Relaxed structures: F-43m ZnS(100) on I-42d SiO2(001)

8 cells of ZnS(100) on 5 of SiO2(001), with [001] along [120]; the film is strained by +1.7% and +1.7% in the plane and −2.1% along its normal. The learned potential PET-MAD placed the film on the substrate, for up to three pairs of terminations. DFT then relaxed up to 6 Å on each side of the interface, with the rest of the substrate held and the rest of the film rigid, and the same atoms of each slab alone.

The interface (100 O, 56 S, 50 Si and 56 Zn atoms), relaxed in r2SCAN+rVV10:
262
Lattice="4.8856 9.7713 0 -9.7713 4.8856 0 0 0 50.4" pbc="T T F"
O -2.706 3.161 6.844
O -7.592 8.046 6.844
O -2.706 8.046 6.844
O 2.179 8.046 6.844
O -2.706 12.932 6.844
Si -7.086 4.274 7.731
Si -2.2 4.274 7.731
Si -7.086 9.159 7.731
Si -2.2 9.159 7.731
Si 2.685 9.16 7.731
O -5.567 4.529 8.146
O -0.682 4.529 8.146
O -5.567 9.415 8.146
O -0.682 9.415 8.146
O 4.204 9.415 8.146
O -7.985 5.303 8.591
O -3.099 5.303 8.591
O 1.787 5.303 8.591
O -3.099 10.188 8.591
O 1.787 10.188 8.591
Si -9.439 5.085 9.27
Si -4.553 5.085 9.27
Si 0.332 5.085 9.27
Si -4.553 9.971 9.27
Si 0.332 9.971 9.27
O -0.257 1.563 9.885
O -5.143 6.449 9.885
O -0.258 6.449 9.885
O -5.143 11.335 9.885
O -0.258 11.335 9.885
O -4.333 3.999 10.445
O 0.553 3.999 10.445
O -4.333 8.884 10.445
O 0.553 8.884 10.445
O -4.333 13.77 10.445
Si -4.828 2.606 11.078
Si 0.057 2.606 11.078
Si -4.828 7.492 11.078
Si 0.057 7.492 11.078
Si -4.828 12.377 11.078
O -1.257 2.931 11.946
O -6.142 7.817 11.946
O -1.257 7.817 11.946
O 3.629 7.817 11.946
O -1.257 12.702 11.946
O -3.687 1.95 12.009
O -8.572 6.836 12.009
O -3.687 6.836 12.009
O 1.199 6.835 12.009
O -3.687 11.721 12.009
Si -2.443 2.443 12.912
Si -7.329 7.329 12.912
Si -2.443 7.329 12.912
Si 2.443 7.329 12.912
Si -2.443 12.214 12.912
O -1.916 1.221 13.824
O -2.97 3.664 13.824
O -6.801 6.107 13.824
O -1.916 6.107 13.824
O 2.97 6.107 13.824
O -7.856 8.55 13.824
O -2.97 8.55 13.824
O 1.916 8.55 13.824
O -1.916 10.993 13.824
O -2.97 13.436 13.824
Si -7.329 4.886 14.736
Si -2.443 4.886 14.736
Si 2.443 4.886 14.736
Si -2.443 9.771 14.736
Si 2.443 9.771 14.736
O -6.107 4.359 15.648
O -1.221 4.359 15.648
O -8.55 5.413 15.648
O -3.664 5.413 15.648
O 1.221 5.413 15.648
O -6.107 9.244 15.648
O -1.221 9.244 15.648
O 3.664 9.244 15.648
O -3.664 10.299 15.648
O 1.221 10.299 15.648
Si 0 0 16.561
Si -4.886 4.886 16.561
Si 0 4.886 16.561
Si -4.886 9.771 16.561
Si 0 9.771 16.561
O -0.527 1.221 17.473
O -4.359 3.664 17.473
O 0.527 3.664 17.473
O -5.413 6.107 17.473
O -0.527 6.107 17.473
O -4.359 8.55 17.473
O 0.527 8.55 17.473
O -5.413 10.993 17.473
O -0.527 10.993 17.473
O -4.359 13.435 17.473
Si -4.886 2.443 18.385
Si 0 2.443 18.385
Si -4.886 7.329 18.385
Si 0 7.329 18.385
Si -4.886 12.214 18.385
O -3.663 1.836 19.23
O -1.288 3.069 19.15
O -3.656 6.738 19.231
O -3.603 11.625 19.174
O -1.215 12.819 19.247
O -6.098 7.787 19.34
O -1.233 7.807 19.294
O 1.218 6.935 19.388
O 3.725 7.722 19.442
O -8.614 6.965 19.46
Si -2.503 2.567 20.073
Si -2.405 12.153 20.106
Si -2.491 7.323 20.164
Si -7.275 7.294 20.329
Si 2.433 7.38 20.368
O -3.242 3.804 20.822
O -3.025 8.608 20.949
O -1.729 10.923 20.897
O -1.865 1.448 21.042
O -6.878 5.941 21.12
O -3.035 13.282 21.066
O -2.118 6.192 21.237
O 2.121 8.712 21.243
O 2.672 6.179 21.428
O -7.45 8.465 21.424
Si -2.314 9.746 21.836
Si -2.656 4.843 21.915
Si -7.363 4.682 22.013
Si 2.406 10.098 22.018
O -1.297 4.109 22.39
Si -7.25 9.761 22.374
O -3.539 10.379 22.65
O -1.088 9.149 22.721
O 1.045 10.683 22.663
O -6.122 4.097 22.867
O -8.544 5.069 23.027
O -3.735 5.155 23.087
O 3.501 9.962 23.21
O 1.152 4.877 23.287
O -5.987 9.729 23.396
Si -0.186 3.993 23.532
O 0.16 2.432 23.663
Si -0.086 10.058 23.656
Si -0.018 0.825 23.796
Si -5.077 4.724 23.937
Si -4.437 9.946 23.916
O -0.92 11.066 24.502
S -6.181 6.471 24.708
O -3.841 8.735 24.742
S 1.144 8.732 24.927
S -4.245 11.842 24.975
O -4.733 3.742 25.137
S -1.231 4.845 25.181
O -0.026 0.499 25.388
Zn -1.933 11.962 25.785
Zn -4.561 7.51 25.992
Zn -7.967 5.834 26.127
Zn 3.034 9.777 26.086
Zn -3.166 3.822 26.193
Zn -0.322 8.648 26.599
Zn 0.285 4.768 26.792
Zn -5.3 11.188 26.794
S -2.561 1.89 27.399
S -7.321 4.059 27.435
S 1.227 2.894 27.544
S -3.742 5.73 27.488
S -1.362 10.381 27.577
S 3.505 8.107 27.72
S -5.051 9.149 27.682
S -0.039 6.746 27.847
Zn -5.552 4.905 28.736
Zn -0.74 2.394 28.814
Zn 0.515 11.088 28.817
Zn -3.148 9.761 28.929
Zn -4.253 13.492 28.865
Zn -2.023 6.127 28.962
Zn -6.838 8.498 28.983
Zn 1.793 7.405 29.103
S -0.075 0.63 30.193
S -4.967 3.112 30.172
S -1.306 4.253 30.176
S -6.181 6.662 30.214
S 1.107 9.284 30.243
S -3.754 11.627 30.211
S 2.362 5.487 30.255
S -2.537 7.969 30.262
Zn -3.141 3.685 31.53
Zn 0.524 4.907 31.53
Zn -8.026 6.128 31.53
Zn -4.362 7.349 31.53
Zn -0.698 8.571 31.53
Zn 2.966 9.792 31.53
Zn -5.583 11.014 31.53
Zn -1.919 12.235 31.53
S -2.53 1.853 32.845
S 1.134 3.075 32.845
S -7.416 4.296 32.845
S -3.751 5.517 32.845
S -0.087 6.739 32.845
S 3.577 7.96 32.845
S -4.973 9.182 32.845
S -1.308 10.403 32.845
Zn -0.698 2.464 34.16
Zn -5.583 4.907 34.16
Zn -1.919 6.128 34.16
Zn 1.745 7.349 34.16
Zn -6.805 8.571 34.16
Zn -3.141 9.792 34.16
Zn 0.524 11.014 34.16
Zn -4.362 13.457 34.16
S -0.087 0.632 35.475
S -4.973 3.075 35.475
S -1.308 4.296 35.475
S 2.356 5.517 35.475
S -6.194 6.739 35.475
S -2.53 7.96 35.475
S 1.134 9.182 35.475
S -3.751 11.624 35.475
Zn -3.141 3.685 36.789
Zn 0.524 4.907 36.789
Zn -8.026 6.128 36.789
Zn -4.362 7.349 36.789
Zn -0.698 8.571 36.789
Zn 2.966 9.792 36.789
Zn -5.583 11.014 36.789
Zn -1.919 12.235 36.789
S -2.531 1.852 38.117
S 1.135 3.074 38.087
S -7.416 4.295 38.117
S -3.75 5.517 38.087
S -0.088 6.738 38.117
S 3.578 7.96 38.087
S -4.974 9.181 38.117
S -1.308 10.403 38.087
Zn -0.671 2.471 39.412
Zn -5.557 4.914 39.412
Zn -1.946 6.117 39.417
Zn 1.771 7.357 39.412
Zn -6.832 8.56 39.417
Zn -3.114 9.8 39.412
Zn 0.497 11.002 39.417
Zn -4.389 13.445 39.417
S -0.088 0.632 40.741
S -4.974 3.075 40.741
S -1.305 4.293 40.742
S 2.354 5.518 40.741
S -6.191 6.736 40.742
S -2.531 7.961 40.741
S 1.137 9.179 40.742
S -3.748 11.622 40.742
Zn -2.99 3.239 41.962
Zn 0.377 5.349 41.972
Zn -7.876 5.682 41.962
Zn -4.508 7.792 41.972
Zn -0.547 8.125 41.962
Zn 2.82 10.235 41.972
Zn -5.433 10.568 41.962
Zn -2.065 12.678 41.972
S -2.539 1.853 43.565
S -7.425 4.296 43.565
S -0.096 6.739 43.565
S -4.982 9.182 43.565

The strained slab of F-43m ZnS(100) alone (56 S and 56 Zn atoms), relaxed in r2SCAN+rVV10:
112
Lattice="4.8856 9.7713 0 -9.7713 4.8856 0 0 0 32" pbc="T T F"
S -1.305 4.29 6.579
S -6.19 6.733 6.578
S 1.139 9.176 6.579
S -3.747 11.62 6.579
Zn -2.688 3.836 8.187
Zn 0.072 4.757 8.189
Zn -7.573 6.279 8.186
Zn -4.814 7.199 8.188
Zn -0.244 8.722 8.186
Zn 2.515 9.642 8.189
Zn -5.13 11.165 8.186
Zn -2.37 12.085 8.188
S -2.529 1.853 9.419
S 1.136 3.074 9.418
S -7.415 4.296 9.418
S -3.75 5.518 9.419
S -0.086 6.739 9.419
S 3.579 7.96 9.419
S -4.972 9.182 9.418
S -1.307 10.403 9.419
Zn -0.688 2.438 10.745
Zn -5.574 4.881 10.745
Zn -1.926 6.154 10.746
Zn 1.755 7.324 10.745
Zn -6.812 8.596 10.746
Zn -3.131 9.767 10.745
Zn 0.516 11.039 10.746
Zn -4.369 13.482 10.746
S -1.306 4.296 12.047
S -6.192 6.739 12.047
S 1.136 9.182 12.047
S -3.749 11.624 12.047
S -0.085 0.632 12.07
S -4.971 3.075 12.07
S 2.358 5.518 12.07
S -2.528 7.961 12.07
Zn -3.139 3.686 13.37
Zn 0.526 4.908 13.37
Zn -8.024 6.129 13.37
Zn -4.36 7.351 13.37
Zn -0.696 8.572 13.37
Zn 2.968 9.793 13.37
Zn -5.581 11.015 13.37
Zn -1.917 12.236 13.37
S -2.528 1.854 14.685
S 1.136 3.076 14.685
S -7.414 4.297 14.685
S -3.749 5.518 14.685
S -0.085 6.74 14.685
S 3.579 7.961 14.685
S -4.971 9.183 14.685
S -1.307 10.404 14.685
Zn -0.696 2.465 16
Zn -5.582 4.908 16
Zn -1.917 6.129 16
Zn 1.747 7.351 16
Zn -6.803 8.572 16
Zn -3.139 9.793 16
Zn 0.526 11.015 16
Zn -4.36 13.458 16
S -0.085 0.633 17.315
S -4.971 3.076 17.315
S -1.307 4.297 17.315
S 2.358 5.518 17.315
S -6.192 6.74 17.315
S -2.528 7.961 17.315
S 1.136 9.183 17.315
S -3.749 11.626 17.315
Zn -3.139 3.686 18.629
Zn 0.526 4.908 18.629
Zn -8.024 6.129 18.629
Zn -4.36 7.351 18.629
Zn -0.696 8.572 18.629
Zn 2.968 9.793 18.629
Zn -5.581 11.015 18.629
Zn -1.917 12.236 18.629
S 1.137 3.075 19.927
S -3.749 5.518 19.927
S 3.58 7.961 19.927
S -1.306 10.404 19.927
S -2.529 1.853 19.957
S -7.415 4.296 19.957
S -0.086 6.739 19.957
S -4.972 9.182 19.957
Zn -0.669 2.473 21.252
Zn -5.555 4.915 21.252
Zn -1.944 6.118 21.257
Zn 1.773 7.358 21.252
Zn -6.83 8.561 21.257
Zn -3.112 9.801 21.252
Zn 0.499 11.004 21.257
Zn -4.387 13.446 21.257
S -0.086 0.633 22.581
S -4.972 3.076 22.581
S -1.303 4.294 22.582
S 2.356 5.519 22.581
S -6.189 6.737 22.582
S -2.529 7.962 22.581
S 1.139 9.18 22.582
S -3.746 11.623 22.582
Zn -2.988 3.24 23.802
Zn 0.379 5.35 23.812
Zn -7.874 5.683 23.802
Zn -4.506 7.793 23.812
Zn -0.545 8.126 23.802
Zn 2.822 10.236 23.812
Zn -5.431 10.569 23.802
Zn -2.063 12.679 23.812
S -2.537 1.854 25.405
S -7.423 4.297 25.405
S -0.094 6.74 25.405
S -4.98 9.183 25.405

The interface (100 O, 56 S, 50 Si and 56 Zn atoms), relaxed in r2SCAN+rVV10:
262
Lattice="4.8856 9.7713 0 -9.7713 4.8856 0 0 0 50.4" pbc="T T F"
O -2.706 3.161 7.468
O -7.592 8.046 7.468
O -2.706 8.046 7.468
O 2.179 8.046 7.468
O -2.706 12.932 7.468
Si -7.086 4.274 8.355
Si -2.2 4.274 8.355
Si -7.086 9.159 8.355
Si -2.2 9.159 8.355
Si 2.685 9.16 8.355
O -5.567 4.529 8.77
O -0.682 4.529 8.77
O -5.567 9.415 8.77
O -0.682 9.415 8.77
O 4.204 9.415 8.77
O -7.985 5.303 9.214
O -3.099 5.303 9.214
O 1.787 5.303 9.214
O -3.099 10.188 9.214
O 1.787 10.188 9.214
Si -9.439 5.085 9.894
Si -4.553 5.085 9.894
Si 0.332 5.085 9.894
Si -4.553 9.971 9.894
Si 0.332 9.971 9.894
O -0.257 1.563 10.509
O -5.143 6.449 10.509
O -0.258 6.449 10.509
O -5.143 11.335 10.509
O -0.258 11.335 10.509
O -4.333 3.999 11.069
O 0.553 3.999 11.069
O -4.333 8.884 11.069
O 0.553 8.884 11.069
O -4.333 13.77 11.069
Si -4.828 2.606 11.702
Si 0.057 2.606 11.702
Si -4.828 7.492 11.702
Si 0.057 7.492 11.702
Si -4.828 12.377 11.702
O -3.687 1.95 12.633
O -1.257 2.931 12.57
O -8.572 6.836 12.633
O -3.687 6.836 12.633
O 1.199 6.835 12.633
O -6.142 7.817 12.57
O -1.257 7.817 12.57
O 3.629 7.817 12.57
O -3.687 11.721 12.633
O -1.257 12.702 12.57
Si -2.443 2.443 13.536
Si -7.329 7.329 13.536
Si -2.443 7.329 13.536
Si 2.443 7.329 13.536
Si -2.443 12.214 13.536
O -1.916 1.221 14.448
O -2.97 3.664 14.448
O -6.801 6.107 14.448
O -1.916 6.107 14.448
O 2.97 6.107 14.448
O -7.856 8.55 14.448
O -2.97 8.55 14.448
O 1.916 8.55 14.448
O -1.916 10.993 14.448
O -2.97 13.436 14.448
Si -7.329 4.886 15.36
Si -2.443 4.886 15.36
Si 2.443 4.886 15.36
Si -2.443 9.771 15.36
Si 2.443 9.771 15.36
O -6.107 4.359 16.272
O -1.221 4.359 16.272
O -8.55 5.413 16.272
O -3.664 5.413 16.272
O 1.221 5.413 16.272
O -6.107 9.244 16.272
O -1.221 9.244 16.272
O 3.664 9.244 16.272
O -3.664 10.299 16.272
O 1.221 10.299 16.272
Si 0 0 17.185
Si -4.886 4.886 17.185
Si 0 4.886 17.185
Si -4.886 9.771 17.185
Si 0 9.771 17.185
O -0.527 1.221 18.097
O -4.359 3.664 18.097
O 0.527 3.664 18.097
O -5.413 6.107 18.097
O -0.527 6.107 18.097
O -4.359 8.55 18.097
O 0.527 8.55 18.097
O -5.413 10.993 18.097
O -0.527 10.993 18.097
O -4.359 13.435 18.097
Si -4.886 2.443 19.009
Si 0 2.443 19.009
Si -4.886 7.329 19.009
Si 0 7.329 19.009
Si -4.886 12.214 19.009
O 3.677 8.019 19.818
O -3.63 1.915 19.904
O -1.207 3.006 19.895
O -8.544 6.749 19.886
O -3.678 6.801 19.928
O 1.266 6.938 19.943
O -6.108 7.837 19.922
O -3.668 11.704 19.901
O -1.193 12.641 20.019
O -1.201 7.642 20.068
Si -2.375 2.382 20.809
Si -7.372 7.366 20.796
Si 2.553 7.422 20.786
Si -2.541 7.34 20.937
Si -2.55 12.353 20.861
O -6.547 10.972 21.423
O 1.806 3.804 21.498
O -7.932 3.978 21.502
O -2.994 8.727 21.623
O -1.72 1.157 21.651
O -2.838 3.596 21.759
O -6.917 6.324 21.93
O 2.235 8.477 21.957
O -2.4 11.299 22.05
O -2.425 6.193 22.097
Si 2.421 5.038 22.319
Si -7.459 4.998 22.664
Si -2.685 9.868 22.73
Si 2.525 9.877 22.718
Si -2.613 4.763 22.825
O 1.053 5.815 22.815
O 1.137 10.555 23.128
O -1.312 9.59 23.484
O -6.294 4.359 23.56
O -6.493 9.415 23.556
O -1.196 4.605 23.656
O -8.69 5.362 23.66
O -3.929 9.897 23.783
O -3.74 4.482 23.948
Si 0.187 5.274 24.017
O 3.485 9.651 24.034
O -4.793 7.379 24.074
Si -0.079 10.361 24.204
O -4.433 12.557 24.194
Si -5.129 8.919 24.283
Si -5.113 3.796 24.486
O -0.421 11.969 24.534
Si -4.769 14.084 24.452
O 0.312 9.372 25.349
O 0.789 5.228 25.418
Zn -3.536 11.882 25.704
Zn -5.142 6.782 25.831
S -5.723 8.923 26.432
S -5.184 4.693 26.491
Zn 1.748 9.563 26.505
Zn -0.602 4.761 26.732
S -4.151 14.069 26.663
S -2.407 10.341 26.773
S -1.509 6.745 26.916
S 2.431 7.515 26.929
S -0.094 2.662 26.987
S -3.57 1.874 27.117
Zn -7.033 4.629 27.978
Zn 0.487 7.266 28.12
Zn -4.154 9.677 28.06
Zn -0.633 10.978 28.129
Zn 4.031 8.329 28.28
Zn -1.827 2.243 28.449
Zn 1.458 3.369 28.433
Zn -2.797 6.076 28.596
S 1.137 5.354 29.53
S -7.337 6.475 29.463
S -0.118 9.061 29.518
S -4.936 11.39 29.512
S -1.396 12.748 29.498
S -3.802 7.862 29.564
S -2.522 4.128 29.696
S 3.623 10.146 29.685
Zn -6.771 10.845 30.846
Zn -4.445 3.496 30.867
Zn -0.643 4.749 30.922
Zn -9.189 5.941 30.886
Zn -5.584 7.167 30.887
Zn -1.899 8.421 30.863
Zn 1.701 9.599 30.87
Zn -3.155 12.047 30.853
S -0.085 2.897 32.19
S -4.971 5.34 32.19
S -1.306 6.561 32.19
S 2.358 7.783 32.19
S -6.192 9.004 32.19
S -2.528 10.225 32.19
S 1.136 11.447 32.19
S -3.749 13.89 32.19
Zn -1.917 2.286 33.505
Zn 1.747 3.508 33.505
Zn -6.803 4.729 33.505
Zn -3.139 5.95 33.505
Zn 0.526 7.172 33.505
Zn 4.19 8.393 33.505
Zn -4.36 9.615 33.505
Zn -0.696 10.836 33.505
S -2.528 4.118 34.819
S 1.136 5.34 34.819
S -7.414 6.561 34.819
S -3.749 7.783 34.819
S -0.085 9.004 34.819
S 3.579 10.225 34.819
S -4.971 11.447 34.819
S -1.306 12.668 34.819
Zn 0.526 1.065 36.134
Zn -4.36 3.508 36.134
Zn -0.696 4.729 36.134
Zn 2.968 5.951 36.134
Zn -5.582 7.172 36.134
Zn -1.917 8.393 36.134
Zn 1.747 9.615 36.134
Zn -3.139 12.058 36.134
S -0.085 2.897 37.449
S -4.971 5.34 37.449
S -1.306 6.561 37.449
S 2.358 7.783 37.449
S -6.192 9.004 37.449
S -2.528 10.225 37.449
S 1.136 11.447 37.449
S -3.749 13.89 37.449
Zn -1.918 2.287 38.744
Zn -6.803 4.73 38.744
Zn 0.525 7.173 38.744
Zn -4.361 9.616 38.744
Zn 1.747 3.509 38.766
Zn -3.139 5.951 38.766
Zn 4.189 8.394 38.766
Zn -0.696 10.837 38.766
S -2.524 4.103 40.077
S 1.13 5.355 40.076
S -7.41 6.546 40.077
S -3.756 7.798 40.076
S -0.081 8.988 40.077
S 3.573 10.241 40.076
S -4.967 11.431 40.077
S -1.313 12.684 40.076
Zn 0.524 1.064 41.404
Zn -4.362 3.507 41.404
Zn -0.698 4.729 41.404
Zn 2.967 5.95 41.404
Zn -5.584 7.171 41.404
Zn -1.919 8.393 41.404
Zn 1.745 9.614 41.404
Zn -3.141 12.057 41.404
S 0.09 2.955 42.76
S -4.796 5.397 42.76
S -1.482 6.502 42.759
S 2.533 7.84 42.76
S -6.367 8.944 42.759
S -2.353 10.283 42.76
S 0.961 11.387 42.759
S -3.925 13.83 42.759
Zn -1.917 2.284 42.933
Zn -6.803 4.727 42.933
Zn 0.526 7.17 42.933
Zn -4.36 9.613 42.933

The strained slab of F-43m ZnS(100) alone (56 S and 56 Zn atoms), relaxed in r2SCAN+rVV10:
112
Lattice="4.8856 9.7713 0 -9.7713 4.8856 0 0 0 30.24" pbc="T T F"
Zn -0.691 4.73 7.003
Zn -5.577 7.173 7.003
Zn 1.752 9.616 7.003
Zn -3.135 12.059 7.004
S -0.022 2.723 7.179
S -4.908 5.165 7.179
S -1.36 6.737 7.179
S 2.42 7.608 7.179
S -6.246 9.18 7.179
S -2.464 10.051 7.18
S 1.083 11.623 7.179
S -3.803 14.066 7.179
Zn -1.911 2.284 8.536
Zn 1.753 3.507 8.535
Zn -6.796 4.726 8.536
Zn -3.132 5.949 8.535
Zn 0.532 7.169 8.536
Zn 4.196 8.392 8.535
Zn -4.353 9.613 8.536
Zn -0.689 10.835 8.536
S -2.508 4.122 9.868
S 1.13 5.334 9.869
S -7.393 6.565 9.868
S -3.755 7.777 9.868
S -0.065 9.007 9.868
S 3.573 10.22 9.869
S -4.951 11.451 9.868
S -1.313 12.662 9.869
Zn 0.533 1.065 11.171
Zn -4.353 3.508 11.171
Zn -0.689 4.729 11.192
Zn 2.976 5.951 11.171
Zn -5.574 7.172 11.192
Zn -1.91 8.393 11.171
Zn 1.754 9.614 11.192
Zn -3.132 12.057 11.192
S -0.079 2.897 12.494
S -4.965 5.339 12.494
S -1.3 6.561 12.494
S 2.364 7.782 12.494
S -6.186 9.004 12.494
S -2.522 10.225 12.494
S 1.143 11.447 12.494
S -3.743 13.889 12.494
Zn -1.911 2.286 13.809
Zn 1.753 3.507 13.809
Zn -6.797 4.729 13.809
Zn -3.132 5.95 13.809
Zn 0.532 7.172 13.809
Zn 4.196 8.393 13.809
Zn -4.354 9.614 13.809
Zn -0.689 10.836 13.809
S -2.522 4.118 15.124
S 1.143 5.339 15.124
S -7.407 6.561 15.124
S -3.743 7.782 15.124
S -0.079 9.004 15.124
S 3.585 10.225 15.124
S -4.965 11.447 15.124
S -1.3 12.668 15.124
Zn 0.532 1.065 16.439
Zn -4.354 3.507 16.439
Zn -0.689 4.729 16.439
Zn 2.975 5.95 16.439
Zn -5.575 7.171 16.439
Zn -1.911 8.393 16.439
Zn 1.753 9.614 16.439
Zn -3.132 12.057 16.439
S -0.079 2.897 17.753
S -4.965 5.339 17.753
S -1.3 6.561 17.753
S 2.364 7.782 17.753
S -6.186 9.004 17.753
S -2.522 10.225 17.753
S 1.143 11.447 17.753
S -3.743 13.889 17.753
Zn -1.912 2.287 19.048
Zn -6.797 4.729 19.048
Zn 0.531 7.172 19.048
Zn -4.354 9.615 19.048
Zn 1.753 3.508 19.07
Zn -3.133 5.951 19.07
Zn 4.196 8.394 19.07
Zn -0.69 10.837 19.07
S -2.518 4.102 20.381
S 1.136 5.355 20.38
S -7.403 6.545 20.381
S -3.749 7.798 20.38
S -0.075 8.988 20.381
S 3.579 10.24 20.38
S -4.96 11.431 20.381
S -1.306 12.683 20.38
Zn 0.53 1.064 21.708
Zn -4.356 3.507 21.708
Zn -0.692 4.728 21.708
Zn 2.973 5.95 21.708
Zn -5.577 7.171 21.708
Zn -1.913 8.392 21.708
Zn 1.751 9.614 21.708
Zn -3.135 12.057 21.708
S 0.096 2.954 23.064
S -4.79 5.397 23.064
S -1.475 6.501 23.063
S 2.539 7.84 23.064
S -6.361 8.944 23.063
S -2.347 10.283 23.064
S 0.967 11.387 23.063
S -3.918 13.83 23.063
Zn -1.911 2.284 23.237
Zn -6.796 4.727 23.237
Zn 0.532 7.17 23.237
Zn -4.353 9.613 23.237
